Relaxed structures: Mg(OH)2 on Sb2Te3

In the stack, the two sheets are strained by up to about 3% to share a cell.

The stack (H14Mg7O14Sb8Te12), relaxed in r2SCAN+rVV10:
55
Lattice="8.3899 0 0 -4.1949 7.2658 0 0 0 27.9542" pbc="T T F"
Te 0 0 6.963
Te 4.195 0 6.963
Te -2.098 3.633 6.963
Te 2.097 3.633 6.963
Sb 0 2.422 8.689
Sb 4.195 2.422 8.69
Sb -2.098 6.054 8.69
Sb 2.097 6.055 8.69
Te 2.097 1.212 10.692
Te 6.293 1.211 10.691
Te 0 4.844 10.687
Te 4.195 4.844 10.692
Sb -2.095 3.635 12.691
Sb 2.091 3.636 12.69
Sb -4.194 7.265 12.695
Sb 0.002 7.262 12.686
Te 0.001 2.419 14.429
Te 4.189 2.419 14.399
Te -2.092 6.055 14.425
Te 2.097 6.061 14.428
H 6.9 0.523 16.968
H 1.516 1.552 16.968
H 4.512 2.596 16.999
H -0.897 3.638 16.979
H 2.109 4.657 16.974
H 5.098 5.699 16.981
H -0.289 6.745 16.971
O 6.902 0.521 17.929
O 1.513 1.55 17.93
O -0.891 3.634 17.94
O 2.106 4.661 17.935
O -3.29 5.701 17.942
O -0.286 6.746 17.932
O 4.507 2.595 17.959
Mg 0.309 0.167 18.943
Mg 1.514 6.397 18.946
Mg 3.315 1.208 18.963
Mg 6.3 2.256 18.968
Mg 0.907 3.276 18.955
Mg 3.897 4.319 18.968
Mg -1.485 5.362 18.978
O 5.108 0.86 19.984
O -0.291 1.898 19.978
O 2.704 2.935 19.985
O 5.702 3.981 19.991
O 0.313 5.014 19.98
O 3.305 6.052 19.979
O -2.086 7.093 19.981
H 5.106 0.858 20.945
H -0.286 1.897 20.939
H 2.704 2.937 20.946
H 0.315 5.015 20.941
H 3.305 6.055 20.939
H -2.091 7.093 20.942
H 5.702 3.977 20.951
